Relaxed structures from a DFT study of Nb on Zr's site next to Si on Zr's site in ZrO2 (P21/c)

They can include metastable forms, forms that only their symmetry keeps from distorting, and reference structures, such as a clean host or a free molecule. Many lattices were held, and may come from another functional. Learned potentials proposed many of the starting structures, and made any amorphous part.

A supercell with the defect (1 Nb, 48 O, 1 Si and 22 Zr atoms, charge -1, net moment 2 μB), relaxed in r2SCAN:
72
Lattice="-6.0151 5.2249 5.2704 -6.0151 -5.2249 5.2704 3.43 0 10.5114" pbc="T T T"
O -3.516 0.86 3.437
Zr -1.827 -0.24 3.74
Zr -4.723 -2.808 4.168
Zr -4.72 2.334 4.19
O -2.879 -1.773 4.423
O -1.092 1.288 5.025
O -5.515 -1.189 5.3
O -0.604 -1.263 5.39
O -5.778 3.913 5.402
O -3.853 -3.522 6.021
O -3.907 1.678 6.045
Zr -2.167 -2.391 6.367
Zr -2.261 2.84 6.381
Zr -5.159 -4.918 6.707
Zr 0.065 0.236 6.743
Zr -5.168 0.182 6.788
O -3.375 -0.908 7.104
O -6.858 -3.373 7.409
O -1.487 1.343 7.721
O -6.696 1.43 7.823
O -1.032 -1.35 8.005
O -6.224 4.006 8.014
O -6.058 -1.053 8.262
O -4.477 -4.245 8.608
O -9.471 0.873 8.652
O 0.825 0.912 8.691
O -4.25 1.018 8.656
Zr 2.54 -0.253 8.97
Zr -2.616 -0.205 8.96
Zr -7.771 -0.209 9.082
Zr -5.573 -2.705 9.389
Zr -5.532 2.402 9.417
O -9.003 -1.72 9.765
O -3.842 -1.646 9.78
O -3.842 3.566 9.752
O -7.063 1.27 10.441
O -1.915 1.29 10.363
O -1.493 -1.273 10.613
O -6.678 -1.284 10.754
O -4.773 -3.52 11.268
O -4.726 1.665 11.319
O 0.257 1.79 11.429
Zr -3.059 -2.407 11.624
Zr -3.032 2.829 11.635
Zr -5.925 0.198 12.125
Zr -0.889 0.165 12.066
O 0.906 -0.826 12.298
O -4.252 4.318 12.34
O -9.456 -0.855 12.361
O -4.324 -1.058 12.525
O -2.381 -3.922 12.969
O -7.534 1.334 13.04
O -2.436 1.322 13.035
O -1.855 -1.378 13.188
O -7.13 -1.342 13.348
O -1.905 3.854 13.268
O -5.211 0.824 14.023
Nb -3.411 -0.29 14.324
Zr -8.708 -0.185 14.255
Zr -6.377 -2.813 14.681
Zr -6.384 2.366 14.677
O -4.683 3.488 14.973
O -4.531 -1.91 15.354
O -2.692 -4.078 15.531
O -7.999 1.271 15.646
O -2.871 1.3 15.731
O -7.481 -1.26 15.923
O -5.651 1.715 16.601
Zr -3.91 2.844 16.897
Si -4.473 -2.45 16.961
Zr -6.818 0.219 17.322
O -5.029 -1.074 17.692

A supercell with the defect (1 Nb, 48 O, 1 Si and 22 Zr atoms, charge -1, net moment 2 μB), relaxed in HSE06:
72
Lattice="-6.0151 5.2249 5.2704 -6.0151 -5.2249 5.2704 3.43 0 10.5114" pbc="T T T"
O -3.508 0.869 3.432
Zr -1.829 -0.248 3.745
Zr -4.713 -2.803 4.174
Zr -4.709 2.338 4.196
O -2.882 -1.766 4.443
O -1.078 1.287 5.014
O -5.51 -1.182 5.296
O -0.614 -1.264 5.401
O -5.79 3.91 5.411
O -3.846 -3.528 6.012
O -3.892 1.671 6.036
Zr -2.169 -2.391 6.371
Zr -2.26 2.845 6.381
Zr -5.151 -4.916 6.703
Zr 0.07 0.239 6.745
Zr -5.16 0.182 6.787
O -3.38 -0.919 7.119
O -6.851 -3.373 7.388
O -1.477 1.343 7.715
O -6.68 1.434 7.818
O -1.045 -1.349 8.015
O -6.236 4.013 8.02
O -6.064 -1.051 8.267
O -4.475 -4.233 8.594
O -9.458 0.883 8.636
O -4.247 1.023 8.647
O 0.832 0.924 8.677
Zr 2.537 -0.256 8.969
Zr -2.622 -0.208 8.961
Zr -7.768 -0.21 9.079
Zr -5.567 -2.704 9.393
Zr -5.525 2.399 9.417
O -9.008 -1.703 9.783
O -3.846 -1.641 9.791
O -3.848 3.576 9.764
O -7.053 1.27 10.434
O -1.909 1.286 10.358
O -1.508 -1.271 10.624
O -6.688 -1.283 10.758
O -4.766 -3.53 11.258
O -4.721 1.661 11.306
O 0.262 1.767 11.416
Zr -3.065 -2.403 11.628
Zr -3.038 2.83 11.635
Zr -5.921 0.203 12.125
Zr -0.888 0.159 12.079
O 0.89 -0.851 12.326
O -9.46 -0.862 12.376
O -4.261 4.305 12.355
O -4.331 -1.059 12.521
O -2.37 -3.92 12.96
O -7.528 1.335 13.035
O -2.414 1.33 13.031
O -1.868 -1.384 13.192
O -1.919 3.856 13.278
O -7.138 -1.343 13.36
O -5.211 0.849 13.999
Nb -3.415 -0.279 14.322
Zr -8.711 -0.185 14.255
Zr -6.379 -2.821 14.684
Zr -6.382 2.367 14.682
O -4.696 3.506 14.994
O -4.54 -1.911 15.361
O -2.663 -4.092 15.514
O -7.987 1.271 15.639
O -2.849 1.309 15.734
O -7.493 -1.264 15.935
O -5.641 1.696 16.583
Zr -3.914 2.842 16.897
Si -4.482 -2.457 16.958
Zr -6.819 0.223 17.327
O -5.043 -1.093 17.705

A supercell with the defect (1 Nb, 48 O, 1 Si and 22 Zr atoms, charge -1, net moment 2 μB), relaxed in PBEsol:
72
Lattice="-6.0151 5.2249 5.2704 -6.0151 -5.2249 5.2704 3.43 0 10.5114" pbc="T T T"
O -3.506 0.873 3.421
Zr -1.831 -0.25 3.743
Zr -4.729 -2.818 4.164
Zr -4.73 2.323 4.191
O -2.899 -1.762 4.442
O -1.09 1.284 5.03
O -5.547 -1.187 5.297
O -0.612 -1.265 5.393
O -5.78 3.921 5.402
O -3.857 -3.525 6.017
O -3.913 1.672 6.042
Zr -2.167 -2.384 6.371
Zr -2.267 2.849 6.381
Zr -5.167 -4.906 6.712
Zr 0.058 0.246 6.743
Zr -5.178 0.186 6.794
O -3.389 -0.915 7.111
O -6.825 -3.38 7.417
O -1.495 1.346 7.725
O -6.692 1.43 7.823
O -1.038 -1.351 8.006
O -6.229 4.002 8.018
O -6.059 -1.056 8.269
O -4.467 -4.247 8.613
O -9.469 0.873 8.649
O 0.824 0.915 8.68
O -4.254 1.011 8.659
Zr 2.538 -0.256 8.967
Zr -2.616 -0.215 8.962
Zr -7.77 -0.219 9.085
Zr -5.573 -2.715 9.394
Zr -5.533 2.396 9.421
O -9.007 -1.721 9.77
O -3.841 -1.65 9.783
O -3.844 3.563 9.757
O -7.065 1.268 10.444
O -1.912 1.287 10.371
O -1.488 -1.276 10.614
O -6.681 -1.281 10.758
O -4.774 -3.507 11.276
O -4.729 1.672 11.319
O 0.29 1.776 11.398
Zr -3.051 -2.4 11.623
Zr -3.034 2.837 11.638
Zr -5.927 0.207 12.124
Zr -0.889 0.179 12.065
O 0.896 -0.841 12.31
O -4.257 4.324 12.339
O -9.46 -0.856 12.369
O -4.291 -1.02 12.52
O -2.375 -3.92 12.97
O -7.52 1.334 13.046
O -2.45 1.315 13.045
O -1.851 -1.364 13.195
O -7.125 -1.34 13.344
O -1.912 3.85 13.268
O -5.185 0.819 14.028
Nb -3.398 -0.292 14.312
Zr -8.702 -0.195 14.257
Zr -6.386 -2.821 14.678
Zr -6.38 2.356 14.683
O -4.684 3.491 14.976
O -4.546 -1.867 15.322
O -2.711 -4.068 15.534
O -7.994 1.267 15.649
O -2.888 1.291 15.726
O -7.487 -1.263 15.923
O -5.646 1.714 16.598
Si -4.438 -2.441 16.938
Zr -3.905 2.854 16.899
Zr -6.815 0.222 17.321
O -5.028 -1.073 17.693

A supercell with the defect (1 Nb, 48 O, 1 Si and 22 Zr atoms, charge -1, net moment 2 μB), relaxed in RPBE:
72
Lattice="-6.0151 5.2249 5.2704 -6.0151 -5.2249 5.2704 3.43 0 10.5114" pbc="T T T"
O -3.518 0.854 3.44
Zr -1.823 -0.239 3.735
Zr -4.735 -2.816 4.168
Zr -4.732 2.325 4.186
O -2.885 -1.776 4.408
O -1.102 1.285 5.031
O -5.547 -1.205 5.316
O -0.6 -1.263 5.385
O -5.767 3.921 5.396
O -3.865 -3.515 6.03
O -3.921 1.682 6.054
Zr -2.169 -2.386 6.364
Zr -2.266 2.842 6.379
Zr -5.17 -4.912 6.712
Zr 0.059 0.241 6.741
Zr -5.182 0.184 6.79
O -3.378 -0.902 7.09
O -6.844 -3.38 7.435
O -1.501 1.345 7.722
O -6.71 1.429 7.826
O -1.024 -1.351 7.999
O -6.214 3.999 8.014
O -6.05 -1.058 8.263
O -4.476 -4.257 8.626
O -9.484 0.858 8.67
O 0.814 0.9 8.702
O -4.255 1.012 8.667
Zr 2.539 -0.252 8.971
Zr -2.614 -0.208 8.958
Zr -7.773 -0.22 9.084
Zr -5.576 -2.712 9.39
Zr -5.539 2.397 9.417
O -8.998 -1.738 9.746
O -3.841 3.556 9.741
O -3.834 -1.655 9.768
O -7.076 1.265 10.445
O -1.921 1.29 10.369
O -1.476 -1.27 10.607
O -6.671 -1.284 10.755
O -4.777 -3.506 11.286
O -4.735 1.674 11.334
O 0.274 1.798 11.424
Zr -3.05 -2.404 11.622
Zr -3.033 2.833 11.636
Zr -5.931 0.202 12.125
Zr -0.884 0.178 12.058
O -9.453 -0.848 12.348
O 0.925 -0.802 12.272
O -4.248 4.331 12.324
O -4.303 -1.035 12.511
O -2.39 -3.921 12.976
O -7.538 1.337 13.044
O -2.457 1.318 13.04
O -1.834 -1.372 13.189
O -7.12 -1.342 13.341
O -1.896 3.85 13.264
O -5.209 0.802 14.048
Nb -3.402 -0.296 14.314
Zr -8.707 -0.19 14.256
Zr -6.382 -2.814 14.676
Zr -6.384 2.362 14.676
O -4.671 3.47 14.951
O -4.536 -1.891 15.315
O -2.738 -4.058 15.55
O -8.007 1.269 15.65
O -2.897 1.289 15.73
O -7.476 -1.257 15.918
O -5.662 1.736 16.621
Si -4.435 -2.44 16.939
Zr -3.909 2.85 16.898
Zr -6.814 0.22 17.32
O -5.005 -1.05 17.667

A supercell with the defect (1 Nb, 96 O, 1 Si and 46 Zr atoms, charge -1, net moment 2 μB), relaxed in r2SCAN:
144
Lattice="-4.2917 -10.4497 -5.2508 4.2917 -10.4497 5.2508 -11.1685 5.2249 5.2802" pbc="T T T"
Zr -3.408 -10.23 -3.72
O -4.98 -9.093 -2.745
O -4.541 -11.774 -2.492
O -4.462 -6.558 -2.497
O -7.938 -9.525 -1.879
O -2.603 -14.781 -1.843
O -2.629 -9.539 -1.834
O -2.622 -4.342 -1.82
Zr -6.127 -10.643 -1.547
Zr -6.048 -5.42 -1.52
Zr -3.86 -13.324 -1.088
Zr -3.838 -8.053 -1.093
Zr -8.983 -7.942 -1.132
O -2.02 -17.435 -0.848
O -2.122 -12.175 -0.81
O -7.281 -12.143 -0.805
O -12.412 -6.94 -0.751
O -7.221 -6.938 -0.783
O -2.124 -6.922 -0.764
O -10.536 -9.165 -0.207
O -0.217 -19.642 -0.127
O -0.224 -14.409 -0.136
O -5.438 -14.348 -0.052
O -5.433 -9.168 -0.132
O -0.239 -9.188 -0.126
O -10.523 -3.961 -0.07
O -5.382 -3.958 -0.093
O -0.248 -3.956 -0.104
O -4.939 -11.694 0.115
O -10.089 -6.499 0.202
O -4.901 -6.495 0.159
O -3.052 -13.965 0.782
O -3.07 -8.75 0.792
O -8.223 -8.689 0.798
O -13.35 -3.529 0.806
O -8.204 -3.492 0.838
O -3.032 -3.541 0.828
Zr -1.331 -18.041 1.087
Zr -1.356 -12.856 1.089
Zr -6.466 -12.848 1.12
Zr -11.663 -7.616 1.137
Zr -6.483 -7.613 1.118
Zr -1.339 -7.619 1.12
Zr -11.652 -2.412 1.119
Zr -6.476 -2.38 1.117
Zr -1.348 -2.383 1.129
Zr -4.293 0.303 1.442
Zr -4.289 -15.487 1.517
Zr 0.91 -15.458 1.519
Zr -9.385 -10.213 1.498
Zr -4.257 -10.236 1.519
Zr 0.902 -10.226 1.531
Zr 0.884 -5.009 1.535
Zr -9.393 -4.998 1.569
Zr -4.209 -5.023 1.593
O -2.49 -16.539 1.827
O -7.677 -11.315 1.822
O -2.54 -11.348 1.814
O -7.701 -0.854 1.831
O -2.57 -0.843 1.792
O -12.851 -6.115 1.865
O -7.659 -6.096 1.851
O -2.578 -6.238 1.978
O -0.648 -14.329 2.505
O -10.949 -9.111 2.493
O -5.817 -9.104 2.513
O -0.681 -9.117 2.468
O -10.975 -3.882 2.542
O -5.798 -3.862 2.536
O -0.685 -3.875 2.528
O -5.849 -14.292 2.555
O -0.188 -11.805 2.744
O -0.125 -6.575 2.661
O -5.391 -1.259 2.745
O -10.485 -11.81 2.757
O -5.338 -11.779 2.759
O -10.509 -6.566 2.792
O -5.333 -6.581 2.8
O -10.503 -1.354 2.764
O -5.176 -16.761 2.968
O -8.609 -14.813 3.408
O -3.413 -14.698 3.426
O -8.634 -9.56 3.435
O 1.676 -9.561 3.41
O -3.486 -9.555 3.454
O -3.488 -4.38 3.509
O -8.637 -4.346 3.469
O -8.694 0.852 3.481
Zr -12.066 -10.679 3.735
Zr -6.921 -10.673 3.73
Zr -1.745 -10.687 3.718
Zr -6.867 -15.9 3.792
Zr -12.093 -5.46 3.769
Nb -1.684 -5.497 3.794
Zr -6.908 -5.445 3.764
Zr -12.083 -0.22 3.769
Zr -6.981 -0.249 3.763
Zr -9.824 -13.301 4.156
Zr -4.661 -13.286 4.16
Zr 0.468 -13.293 4.163
Zr -9.828 -8.061 4.169
Zr -4.654 -8.063 4.168
Zr 0.426 -8.002 4.159
Zr -9.855 -2.849 4.185
Zr -4.666 -2.845 4.16
Zr -9.839 2.399 4.194
O -8.103 -12.195 4.451
O 2.193 -12.19 4.454
O -2.968 -12.146 4.488
O -8.092 -6.956 4.472
O -8.105 -1.749 4.459
O -2.809 -7.145 4.83
O -0.973 -9.304 5.019
O -6.217 -9.184 5.132
O -6.249 -3.967 5.168
O -0.377 -6.394 5.286
O -0.611 -11.773 5.385
O -10.887 -11.721 5.393
O -5.798 -11.727 5.39
O -10.938 -6.503 5.4
O -5.747 -6.498 5.403
O -10.931 -1.274 5.368
O -5.79 -1.272 5.39
O -10.94 3.947 5.415
O 1.268 -8.705 6.044
O -9.052 -8.735 6.071
O -9.07 -3.498 6.076
O -3.917 -3.512 6.08
O -9.078 1.732 6.082
O -4.031 -8.681 6.186
Si -2.742 -7.689 6.434
Zr -7.34 -7.618 6.384
Zr -7.34 -2.398 6.39
Zr -5.175 -10.287 6.822
Zr -5.088 -5.015 6.8
O -8.536 -11.35 7.103
O -8.535 -6.122 7.092
O -8.515 -0.865 7.058
O -3.315 -6.315 7.167
O -1.716 -8.619 7.41
O -6.713 -9.116 7.785
O -6.656 -3.906 7.77
O -6.204 -6.573 8.024
Zr -7.807 -5.444 9.008
